Relaxed surfaces of ZrPbMo2S6 (P63/mcm)

Miller indices refer to the conventional cell with roughly a = 5.8 Å, c = 14.8 Å. A slab's termination, or an adsorbate's site, needn't be the most stable one. Unless it was free, the lattice is the bulk crystal's, which may come from another functional.

A (0001) slab (16 Mo, 8 Pb, 48 S and 8 Zr atoms), relaxed in r2SCAN with the first 42 atoms held:
80
Lattice="5.7737 0 0 0 10.0003 0 0 0 44.6142" pbc="T T F"
Pb 0 0 14.904
Pb 2.887 5 14.904
S 2.039 0 17.052
S 4.754 1.765 17.052
S 1.868 3.235 17.052
S 4.925 5 17.052
S 1.868 6.766 17.052
S 4.754 8.235 17.052
Zr 0 0 18.605
Mo 2.887 1.667 18.605
Mo 0 3.333 18.605
Zr 2.887 5 18.605
Mo 0 6.667 18.605
Mo 2.887 8.334 18.605
S 2.039 0 20.159
S 4.754 1.765 20.159
S 1.868 3.235 20.159
S 4.925 5 20.159
S 1.868 6.766 20.159
S 4.754 8.235 20.159
Pb 0 0 22.307
Pb 2.887 5 22.307
S 3.735 0 24.456
S 1.019 1.765 24.456
S 3.906 3.235 24.456
S 0.848 5 24.456
S 3.906 6.766 24.456
S 1.019 8.235 24.456
Zr 0 0 26.009
Mo 2.887 1.667 26.009
Mo 0 3.333 26.009
Zr 2.887 5 26.009
Mo 0 6.667 26.009
Mo 2.887 8.334 26.009
S 3.735 0 27.562
S 1.019 1.765 27.562
S 3.906 3.235 27.562
S 0.848 5 27.562
S 3.906 6.766 27.562
S 1.019 8.235 27.562
Pb 0 0 29.711
Pb 2.887 5 29.711
Pb 0.05 0 7.938
S 3.713 0 9.629
S 3.894 3.262 9.634
S 3.894 6.738 9.634
S 1.049 1.822 9.657
S 0.827 5 9.657
S 1.049 8.178 9.657
Zr 0.016 0 11.201
Mo 2.924 1.679 11.201
Mo 5.736 3.347 11.206
Zr 2.866 5 11.178
Mo 5.736 6.653 11.206
Mo 2.924 8.321 11.201
S 1.025 1.766 12.743
S 1.025 8.234 12.743
S 3.758 0 12.751
S 3.894 3.245 12.765
S 0.834 5 12.758
S 3.894 6.755 12.765
S 4.767 1.755 31.85
S 4.767 8.245 31.85
S 2.053 0 31.856
S 1.861 3.234 31.871
S 4.903 5 31.863
S 1.861 6.767 31.871
Zr 0.021 0 33.437
Mo 2.924 1.653 33.409
Mo 5.737 3.321 33.413
Zr 2.87 5 33.414
Mo 5.737 6.68 33.413
Mo 2.924 8.348 33.409
S 2.06 0 34.957
S 4.767 1.738 34.98
S 1.838 3.178 34.957
S 4.947 5 34.986
S 1.838 6.822 34.957
S 4.767 8.262 34.98
Pb 2.837 5 36.676
